Relaxed structures from a DFT study of interstitial K in Zn2SnO4 (P4122)

They can include metastable forms and reference structures, such as a clean host or a free molecule. Learned potentials proposed many of the starting structures, and made any amorphous part.

A periodic cell (KO64Sn16Zn32, charge +1), relaxed in r2SCAN:
113
Lattice="6.133 6.133 -8.6148 6.133 -6.133 -8.6148 -6.133 6.133 -8.6148" pbc="T T T"
Zn 4.78 6.14 -23.72
O 6.095 4.582 -23.647
O 4.567 3.24 -21.626
O 4.616 6.104 -21.607
O 7.697 3.18 -21.521
Sn 3.106 4.763 -21.535
Zn 6.149 4.755 -21.549
Sn 7.516 2.913 -19.5
O 2.977 4.579 -19.467
O 6.265 4.545 -19.407
O 2.899 1.554 -19.331
O 2.928 7.739 -19.298
Zn 4.622 4.583 -18.289
O 7.533 2.504 -17.502
O 1.553 0.08 -17.284
Zn 6.113 1.201 -17.282
Sn 9.177 1.308 -17.308
O 1.565 2.931 -17.335
O 1.547 6.192 -17.296
O 1.569 9.072 -17.315
O 4.535 0.03 -17.187
O 10.738 0.04 -17.206
Sn 3.063 1.438 -17.24
O 4.527 2.921 -17.175
O 4.544 6.215 -17.173
Sn 3.036 7.575 -17.228
Zn 1.54 4.566 -16.166
O -0.068 1.573 -15.157
O 3.2 1.555 -15.178
O 9.316 1.597 -15.227
O -0.076 7.69 -15.155
O 3.195 7.707 -15.164
Zn 4.725 -0.006 -15.069
O 6.059 1.531 -15.13
Sn 4.708 3.039 -15.119
Sn -1.454 3.057 -15.088
O -0.087 4.559 -15.059
Zn -1.38 6.145 -15.052
Zn 4.621 6.129 -15.073
Sn -1.407 9.227 -15.077
O 3.212 -1.584 -14.999
O 9.361 -1.552 -14.99
O 3.181 4.516 -15.022
O 5.991 4.593 -14.97
Zn 1.555 1.543 -14.034
Zn 7.689 1.608 -14.037
Zn 1.541 7.64 -14.028
O 4.563 -2.932 -13.003
Zn 6.166 -1.314 -12.96
O 4.559 -0.079 -12.966
O -1.578 3.174 -13.011
O 4.536 3.162 -13.034
Sn 3.049 4.647 -12.956
Zn -0.004 4.731 -12.961
O 4.537 6.036 -12.983
O -1.557 6.065 -12.96
Sn 3.071 -1.465 -12.93
O 1.579 -0.078 -12.902
O 7.74 0 -12.884
O 1.558 3.169 -12.861
Sn -3.026 4.683 -12.853
Zn 6.063 4.696 -12.873
O 1.559 6.022 -12.922
O 7.735 -2.818 -12.82
O 7.71 3.229 -12.818
Zn 4.558 1.542 -11.86
Zn -1.612 7.699 -11.905
Zn 4.593 7.664 -11.886
Zn -1.559 1.563 -11.845
O 2.929 -1.637 -10.875
O 6.271 -1.523 -10.881
Zn 1.36 0.014 -10.854
O 0.018 4.517 -10.868
O 2.937 4.499 -10.894
O 0.006 7.574 -10.873
O 6.223 -4.542 -10.769
Sn 7.611 -3.04 -10.773
Zn 7.561 0.043 -10.797
Sn 1.419 3.053 -10.8
Sn 7.541 3.069 -10.759
O -3.246 4.596 -10.823
O 6.191 4.591 -10.837
Zn 1.359 6.063 -10.82
O 2.952 7.617 -10.778
O 0.055 1.541 -10.724
O 2.886 1.517 -10.69
O 6.173 1.57 -10.715
Zn 4.718 -1.538 -9.814
Zn -1.556 4.563 -9.699
Zn 4.556 4.569 -9.721
Zn -0.085 1.485 -8.656
O 1.578 2.999 -8.744
O 1.593 6.019 -8.745
Zn 6.123 -4.715 -8.642
O 4.529 -3.209 -8.576
O 4.495 0.059 -8.6
Zn 6.107 1.346 -8.629
Sn 3.063 1.543 -8.622
O -1.585 2.931 -8.518
O 4.574 2.951 -8.537
K 2.466 -1.716 -8.446
O 1.464 0.336 -8.386
Zn 1.564 4.546 -7.505
Zn -4.56 4.595 -7.548
Zn 1.359 -0.376 -6.54
O 3.204 1.638 -6.527
O -0.063 1.553 -6.43
Sn -1.439 3.061 -6.441
O -0.062 4.557 -6.402
O 3.232 -1.487 -6.258
Zn 1.583 1.801 -5.329
O 1.565 -0.06 -4.479
Zn 1.351 0.012 -2.127

A periodic cell (KO64Sn16Zn32, charge +1), relaxed in HSE06:
113
Lattice="6.133 6.133 -8.6148 6.133 -6.133 -8.6148 -6.133 6.133 -8.6148" pbc="T T T"
O 6.01 4.588 -23.67
Zn 4.835 6.215 -23.73
O 4.534 3.208 -21.654
Zn 6.093 4.759 -21.563
O 4.49 6.068 -21.636
O 7.687 3.223 -21.479
Sn 3.05 4.657 -21.505
Zn 4.509 7.713 -20.519
O 2.947 4.519 -19.457
O 6.173 4.551 -19.46
O 6.197 1.579 -19.396
O 9.065 1.614 -19.376
Sn 7.556 3.074 -19.421
O 2.938 1.585 -19.3
O 2.897 7.766 -19.281
Zn 4.577 4.572 -18.304
Zn 6.114 1.413 -17.356
Sn 9.302 1.479 -17.363
O 1.601 0.063 -17.311
O 10.734 0.059 -17.273
Zn 0.032 1.373 -17.267
O 7.701 2.88 -17.345
O 1.616 2.95 -17.336
O 1.533 6.25 -17.291
O 1.518 9.064 -17.306
O 4.593 0.105 -17.175
Sn 3.069 1.45 -17.245
O 4.521 6.204 -17.182
Zn -0.023 7.56 -17.186
Sn 3.055 7.597 -17.238
O 4.588 2.916 -17.136
Zn 1.545 4.595 -16.184
Zn 1.519 10.742 -16.15
Zn 7.661 4.534 -16.146
O 9.626 1.628 -15.364
O 0.022 1.634 -15.197
O 3.156 1.608 -15.197
Sn -1.367 3.13 -15.169
O 3.18 7.745 -15.185
Zn 4.644 0.015 -15.079
Sn 4.604 3.125 -15.082
O -0.061 4.64 -15.059
Zn -1.418 6.169 -15.082
Zn 4.734 6.162 -15.074
O -0.114 7.746 -15.127
Sn -1.498 9.227 -15.108
O 3.183 -1.555 -14.996
O 3.159 4.592 -14.987
O 6.021 4.573 -15.029
K 7.811 0.405 -14.945
O 5.864 1.62 -14.835
Zn 1.55 1.57 -14.014
Zn 1.524 7.703 -14.016
O -1.581 3.222 -13.075
O 4.534 -2.908 -13.041
Zn 6.632 1.618 -13.014
O 4.487 3.224 -12.992
O -1.595 6.069 -13.002
O 4.538 6.076 -12.985
Zn 6.074 -1.48 -12.864
Sn 3.026 -1.432 -12.937
O 1.538 -0.062 -12.896
O 4.532 -0.067 -12.94
O 1.553 3.219 -12.857
Sn 3.033 4.721 -12.919
Zn -0.03 4.773 -12.943
Zn 6.12 4.8 -12.922
O 1.546 6.082 -12.88
O 7.699 -2.948 -12.827
O 7.667 3.265 -12.78
O 7.615 -0.143 -12.672
Zn -1.577 7.687 -11.887
Zn 4.341 1.574 -11.826
O 6.194 1.637 -10.976
O 2.892 -1.573 -10.884
O 2.884 4.516 -10.871
O -3.186 4.586 -10.887
O 6.218 -4.564 -10.752
Sn 7.573 -3.072 -10.763
O 6.194 -1.598 -10.796
Zn 1.313 -0.01 -10.786
O -0.001 1.559 -10.758
Sn 1.362 3.047 -10.823
O 0.044 4.57 -10.832
O 6.2 4.605 -10.815
Zn 1.371 6.129 -10.794
Zn 7.496 -0.038 -10.675
O 2.822 1.551 -10.682
Sn 7.588 3.155 -10.717
Zn 4.553 -1.523 -9.739
Zn -1.569 4.608 -9.706
Zn 4.557 4.568 -9.737
O 1.515 2.838 -8.772
O 1.541 0.029 -8.677
O 1.602 6.204 -8.741
O 4.624 -3.146 -8.641
O 4.571 0.109 -8.627
Zn -0.035 1.338 -8.641
Sn 3.028 1.397 -8.63
O 4.506 2.914 -8.565
O -1.619 2.959 -8.541
Zn 1.489 4.403 -7.711
O 3.174 1.578 -6.587
O -0.095 1.596 -6.532
Sn -1.459 3.091 -6.49
O -0.084 4.581 -6.459
O 3.208 -1.568 -6.419
O 3.104 4.486 -6.378
Zn 1.537 1.554 -5.406
Sn 3.061 -1.455 -4.36
O 1.58 -0.067 -4.291
Zn -1.531 1.572 -3.267
Zn 1.409 0.027 -2.199

A periodic cell (KO64Sn16Zn32, net moment 1 μB), relaxed in HSE06:
113
Lattice="6.133 6.133 -8.6148 6.133 -6.133 -8.6148 -6.133 6.133 -8.6148" pbc="T T T"
O 6.013 4.589 -23.669
Zn 4.835 6.214 -23.729
O 4.533 3.206 -21.653
Zn 6.093 4.758 -21.564
O 4.493 6.069 -21.64
O 7.687 3.222 -21.481
Sn 3.051 4.659 -21.505
Zn 4.508 7.713 -20.521
O 2.943 4.519 -19.455
O 6.169 4.551 -19.462
O 6.194 1.577 -19.393
O 9.065 1.613 -19.377
Sn 7.553 3.076 -19.423
O 2.937 1.584 -19.302
O 2.898 7.765 -19.284
Zn 4.575 4.573 -18.303
Zn 6.115 1.413 -17.353
Sn 9.308 1.477 -17.362
O 1.6 0.063 -17.312
O 10.737 0.057 -17.271
Zn 0.032 1.371 -17.267
O 1.615 2.949 -17.335
O 7.703 2.878 -17.347
O 1.533 6.25 -17.291
O 1.521 9.064 -17.303
O 4.593 0.105 -17.172
Sn 3.068 1.447 -17.246
O 4.523 6.202 -17.18
Zn -0.023 7.562 -17.189
Sn 3.057 7.595 -17.239
O 4.585 2.917 -17.138
Zn 1.547 4.597 -16.185
Zn 1.522 10.741 -16.151
Zn 7.662 4.533 -16.148
O 9.627 1.628 -15.362
O 0.023 1.633 -15.198
O 3.155 1.608 -15.196
Sn -1.364 3.13 -15.171
O 3.182 7.744 -15.182
Zn 4.643 0.014 -15.078
Sn 4.605 3.125 -15.084
O -0.057 4.641 -15.058
Zn -1.418 6.169 -15.083
Zn 4.737 6.162 -15.074
O -0.112 7.745 -15.129
Sn -1.496 9.229 -15.108
O 3.183 -1.555 -14.997
O 3.159 4.593 -14.988
O 6.023 4.573 -15.029
K 7.815 0.409 -14.943
O 5.866 1.619 -14.842
Zn 1.55 1.569 -14.012
Zn 1.525 7.703 -14.019
O -1.58 3.222 -13.078
O 4.535 -2.907 -13.041
Zn 6.626 1.616 -13.011
O 4.486 3.224 -12.994
O -1.595 6.068 -13.004
O 4.54 6.076 -12.987
Zn 6.074 -1.479 -12.865
Sn 3.025 -1.431 -12.935
O 1.535 -0.062 -12.894
O 4.534 -0.066 -12.941
O 1.552 3.22 -12.861
Sn 3.031 4.724 -12.916
Zn -0.029 4.774 -12.943
Zn 6.119 4.797 -12.922
O 1.544 6.084 -12.88
O 7.698 -2.947 -12.825
O 7.665 3.262 -12.781
O 7.613 -0.14 -12.67
Zn -1.578 7.685 -11.887
Zn 4.339 1.574 -11.823
O 6.192 1.637 -10.967
O 2.891 -1.573 -10.882
O 2.883 4.519 -10.868
O -3.186 4.587 -10.885
O 6.215 -4.566 -10.751
Sn 7.57 -3.072 -10.762
O 6.192 -1.596 -10.796
Zn 1.31 -0.011 -10.786
O -0.003 1.559 -10.759
Sn 1.358 3.05 -10.827
O 0.039 4.573 -10.834
O 6.197 4.605 -10.818
Zn 1.371 6.128 -10.795
Zn 7.494 -0.036 -10.674
O 2.818 1.55 -10.682
Sn 7.587 3.155 -10.714
Zn 4.551 -1.52 -9.739
Zn -1.57 4.607 -9.702
Zn 4.556 4.566 -9.736
O 1.514 2.837 -8.774
O 1.539 0.027 -8.679
O 1.604 6.207 -8.743
O 4.627 -3.145 -8.643
O 4.572 0.106 -8.621
Zn -0.035 1.34 -8.641
Sn 3.028 1.394 -8.629
O 4.505 2.913 -8.564
O -1.616 2.958 -8.54
Zn 1.492 4.402 -7.712
O 3.174 1.577 -6.583
O -0.09 1.595 -6.534
Sn -1.454 3.091 -6.49
O -0.079 4.583 -6.455
O 3.209 -1.568 -6.419
O 3.103 4.488 -6.38
Zn 1.538 1.554 -5.404
Sn 3.059 -1.456 -4.359
O 1.578 -0.067 -4.29
Zn -1.532 1.572 -3.269
Zn 1.408 0.026 -2.2

A periodic cell (KO64Sn16Zn32, charge +1), relaxed in DD-RSH-CAM:
113
Lattice="6.133 6.133 -8.6148 6.133 -6.133 -8.6148 -6.133 6.133 -8.6148" pbc="T T T"
Zn 4.827 6.213 -23.733
O 4.521 3.209 -21.666
Zn 6.094 4.745 -21.562
O 4.486 6.047 -21.634
O 7.698 3.223 -21.466
Sn 3.047 4.652 -21.506
Zn 4.517 7.705 -20.52
O 2.943 4.513 -19.468
O 6.191 4.546 -19.459
O 6.213 1.587 -19.4
O 9.068 1.623 -19.367
Sn 7.566 3.078 -19.422
O 2.939 1.592 -19.29
O 2.897 7.776 -19.27
Zn 4.582 4.578 -18.305
O 7.743 0.096 -17.362
Zn 6.109 1.427 -17.37
Sn 9.305 1.49 -17.361
O 7.714 2.881 -17.364
O 1.605 0.084 -17.307
O 10.732 0.082 -17.282
Zn 0.032 1.393 -17.27
O 1.624 2.95 -17.348
O 1.542 6.269 -17.288
O 1.525 9.06 -17.323
O 4.583 0.124 -17.177
Sn 3.067 1.457 -17.247
O 4.514 6.222 -17.185
Zn -0.021 7.568 -17.171
Sn 3.057 7.605 -17.237
O 4.575 2.915 -17.123
Zn 7.656 4.541 -16.151
Zn 1.537 4.601 -16.182
Zn 1.513 10.748 -16.156
O 9.624 1.624 -15.374
O 0.004 1.64 -15.193
O 3.155 1.616 -15.209
Sn -1.384 3.124 -15.165
O 3.176 7.754 -15.195
Zn 4.634 0.014 -15.077
Sn 4.603 3.118 -15.078
O -0.081 4.629 -15.061
Zn -1.431 6.167 -15.078
Zn 4.721 6.16 -15.078
O -0.131 7.75 -15.121
Sn -1.506 9.226 -15.104
O -0.138 10.712 -15.057
O 3.183 -1.563 -14.987
K 7.807 0.406 -14.954
O 3.159 4.579 -14.974
O 6.004 4.567 -15.032
O 5.848 1.62 -14.829
Zn 1.544 1.563 -14.016
Zn 1.519 7.697 -14.01
O 4.527 -2.905 -13.054
O -1.592 3.223 -13.087
Zn 6.641 1.615 -13.012
O 4.475 3.224 -13.006
O -1.605 6.045 -12.999
O 4.53 6.055 -12.986
Zn 6.075 -1.491 -12.86
Sn 3.026 -1.441 -12.937
O 1.545 -0.082 -12.897
O 4.524 -0.088 -12.937
Sn 3.03 4.709 -12.914
Zn -0.029 4.758 -12.944
Zn 6.119 4.79 -12.921
O 1.551 6.06 -12.885
O 7.71 -2.947 -12.813
O 1.563 3.217 -12.847
O 7.667 3.268 -12.769
O 7.618 -0.158 -12.678
Zn -1.573 7.68 -11.891
Zn 4.349 1.566 -11.827
O 6.215 1.643 -10.986
O 2.895 -1.58 -10.895
O 2.884 4.512 -10.88
O -3.185 4.578 -10.893
O 6.236 -4.558 -10.755
Sn 7.585 -3.074 -10.766
O 6.215 -1.604 -10.793
Zn 1.327 -0.009 -10.786
O 0.018 1.569 -10.759
Sn 1.375 3.052 -10.825
O 0.059 4.564 -10.83
O 6.214 4.599 -10.811
Zn 1.383 6.13 -10.802
Zn 7.508 -0.035 -10.679
O 2.826 1.562 -10.67
Sn 7.593 3.154 -10.723
Zn 4.566 -1.517 -9.734
Zn -1.564 4.611 -9.702
Zn 4.563 4.576 -9.732
O 1.526 2.843 -8.786
O 1.548 0.052 -8.675
O 4.616 -3.14 -8.627
O 4.564 0.128 -8.622
Zn -0.035 1.353 -8.642
Sn 3.029 1.411 -8.63
O 4.497 2.914 -8.545
O -1.628 2.956 -8.525
Zn 1.482 4.408 -7.712
O 3.172 1.588 -6.596
O -0.111 1.602 -6.533
Sn -1.468 3.089 -6.488
O -0.099 4.572 -6.461
O 3.205 -1.577 -6.404
O 3.103 4.482 -6.367
Zn 1.53 1.548 -5.402
Sn 3.055 -1.468 -4.354
O 1.586 -0.085 -4.291
Zn -1.526 1.565 -3.27
Zn 1.419 0.024 -2.194

A periodic cell (KO64Sn16Zn32, net moment 1 μB), relaxed in DD-RSH-CAM:
113
Lattice="6.133 6.133 -8.6148 6.133 -6.133 -8.6148 -6.133 6.133 -8.6148" pbc="T T T"
Zn 4.828 6.213 -23.732
O 4.524 3.209 -21.666
Zn 6.094 4.748 -21.563
O 4.487 6.052 -21.637
O 7.695 3.224 -21.465
Sn 3.047 4.653 -21.503
Zn 4.514 7.705 -20.516
O 2.943 4.516 -19.465
O 6.19 4.546 -19.46
O 6.21 1.585 -19.396
O 9.068 1.621 -19.372
Sn 7.565 3.074 -19.417
O 2.938 1.591 -19.291
O 2.895 7.775 -19.27
Zn 4.582 4.578 -18.304
Zn 6.111 1.424 -17.364
Sn 9.302 1.487 -17.367
O 7.712 2.882 -17.356
O 1.603 0.081 -17.309
O 10.734 0.079 -17.279
Zn 0.033 1.39 -17.269
O 1.621 2.948 -17.348
O 1.54 6.265 -17.289
O 1.526 9.061 -17.316
O 4.585 0.119 -17.176
Sn 3.068 1.455 -17.246
O 4.517 6.218 -17.182
Zn -0.021 7.567 -17.176
Sn 3.057 7.6 -17.235
O 4.577 2.915 -17.126
Zn 1.539 4.6 -16.183
Zn 1.516 10.746 -16.152
Zn 7.655 4.543 -16.149
O 9.629 1.628 -15.378
O 0.005 1.641 -15.194
O 3.156 1.615 -15.207
Sn -1.38 3.127 -15.165
O 3.18 7.752 -15.192
Zn 4.636 0.014 -15.078
Sn 4.601 3.12 -15.08
O -0.077 4.631 -15.059
Zn -1.429 6.167 -15.081
Zn 4.722 6.159 -15.077
O -0.128 7.747 -15.123
Sn -1.503 9.225 -15.107
O -0.137 10.714 -15.055
O 3.186 -1.56 -14.989
K 7.808 0.406 -14.952
O 3.159 4.582 -14.977
O 6.006 4.567 -15.029
O 5.848 1.624 -14.838
Zn 1.546 1.566 -14.015
Zn 1.521 7.699 -14.012
O 4.529 -2.906 -13.05
O -1.589 3.22 -13.086
Zn 6.632 1.616 -13.011
O 4.478 3.225 -13.005
O -1.604 6.05 -13.002
O 4.535 6.059 -12.988
Zn 6.074 -1.488 -12.862
Sn 3.028 -1.438 -12.939
O 1.543 -0.078 -12.895
O 4.525 -0.085 -12.94
Sn 3.034 4.714 -12.92
Zn -0.03 4.761 -12.945
Zn 6.119 4.79 -12.921
O 1.549 6.064 -12.881
O 7.706 -2.947 -12.818
O 1.561 3.22 -12.847
O 7.666 3.267 -12.771
O 7.617 -0.154 -12.679
Zn -1.573 7.681 -11.889
Zn 4.349 1.566 -11.825
O 6.212 1.641 -10.978
O 2.892 -1.579 -10.895
O 2.88 4.512 -10.882
O -3.186 4.579 -10.895
O 6.235 -4.558 -10.753
Sn 7.583 -3.071 -10.768
O 6.21 -1.603 -10.795
Zn 1.325 -0.007 -10.786
O 0.013 1.566 -10.757
Sn 1.37 3.046 -10.821
O 0.059 4.565 -10.833
O 6.211 4.602 -10.813
Zn 1.382 6.131 -10.797
Zn 7.506 -0.035 -10.679
O 2.825 1.559 -10.672
Sn 7.59 3.155 -10.72
Zn 4.562 -1.518 -9.736
Zn -1.564 4.61 -9.704
Zn 4.56 4.575 -9.735
O 1.523 2.84 -8.783
O 1.544 0.048 -8.677
O 1.61 6.224 -8.742
O 4.617 -3.143 -8.626
O 4.564 0.123 -8.62
Zn -0.036 1.352 -8.641
Sn 3.027 1.406 -8.631
O 4.497 2.914 -8.551
O -1.624 2.956 -8.529
Zn 1.485 4.404 -7.708
O 3.172 1.586 -6.595
O -0.11 1.6 -6.534
Sn -1.465 3.09 -6.487
O -0.096 4.574 -6.458
O 3.207 -1.577 -6.408
O 3.105 4.483 -6.367
Zn 1.53 1.548 -5.405
Sn 3.057 -1.466 -4.358
O 1.585 -0.083 -4.289
Zn -1.525 1.565 -3.271
Zn 1.417 0.025 -2.194
